Relaxed structures: amorphous Si50P26B24 oxide

A learned potential made each cell by melting and quenching, and DFT then relaxed it at 0 K.

A cell of the glass, with its volume free (B7O65P9Si16), relaxed in r2SCAN+rVV10:
97
Lattice="10.7764 0 0 0 10.7764 0 0 0 10.7764" pbc="T T T"
O 0.1 0.352 0.087
O 7.522 9.032 0.067
B 3.072 1.742 0.433
Si 10.031 4.334 0.676
Si 2.587 8.543 0.665
O 4.18 2.405 0.888
O 10.314 2.805 0.867
O 5.103 6.209 0.877
O 6.4 0.203 1.056
O 0.459 5.32 1.127
Si 0.37 1.468 1.197
O 1.929 1.883 1.154
O 2.413 7.035 1.218
O 7.223 2.633 1.314
O 9.747 8.587 1.302
O 8.808 4.864 1.678
O 2.866 4.503 1.77
Si 1.824 5.701 1.895
O 2.458 9.548 1.925
P 7.124 1.338 1.958
Si 3.943 3.356 2.184
O 8.391 0.611 2.447
Si 5.46 5.822 2.439
O 10.761 0.929 2.643
O 5.238 4.252 2.618
O 7.047 6.24 2.644
P 8.441 5.667 2.917
Si 9.792 8.4 2.894
O 9.501 6.761 3.123
O 6.1 1.326 3.17
B 9.518 1.162 3.324
O 4.567 6.828 3.307
O 3.424 2.459 3.396
O 9.2 2.561 3.515
O 1.66 6.03 3.517
O 0.452 8.801 3.491
Si 1.984 9.408 3.471
O 8.488 8.994 3.635
O 2.229 0.066 4.144
O 0.166 4.37 4.132
O 8.414 4.852 4.21
O 2.974 8.363 4.231
B 3.811 7.321 4.333
Si 3.075 1.39 4.535
B 0.938 5.411 4.493
O 6.298 9.774 4.472
O 9.578 0.518 4.602
Si 6 0.628 4.638
Si 9.546 3.662 4.57
P 7.527 8.87 4.881
O 4.498 0.867 5.15
O 7.153 7.49 5.166
O 5.441 4.674 5.422
O 2.105 2.251 5.513
O 7.157 1.172 5.624
O 3.912 6.748 5.612
O 1.006 5.769 5.845
Si 8.617 0.463 5.872
O 8.253 9.636 6.023
O 9.553 3.293 6.131
P 4.779 5.637 6.27
O 0.465 8.14 6.63
B 1.847 2.065 6.837
B 10.133 2.266 6.88
P 0.725 6.77 7.011
O 9.408 1.128 7.115
O 3.754 4.951 7.294
O 5.663 6.465 7.268
O 0.629 2.389 7.354
O 2.868 1.52 7.575
O 10.423 6.078 7.905
O 2.039 6.629 7.929
O 7.386 8.217 8.014
O 7.863 5.704 8.179
P 6.845 6.892 8.188
P 2.843 5.4 8.513
O 1.182 10.642 8.534
O 3.667 9.822 8.569
Si 2.718 0.363 8.672
Si 9.276 5.825 9.032
O 2.073 4.319 9.087
O 3.783 6.187 9.523
O 9.836 9.236 9.46
O 6.145 6.812 9.617
O 5.693 10.12 9.632
B 4.447 9.559 9.671
O 7.906 0.557 9.781
Si 0.431 9.997 9.792
O 5.498 4.336 9.893
O 9.617 4.523 9.895
O 3.135 0.926 10.127
P 5.174 5.71 10.198
O 9.03 6.932 10.176
O 1.416 8.844 10.391
P 6.964 10.458 10.445
Si 9.03 8.48 10.619
O 4.034 8.803 10.736
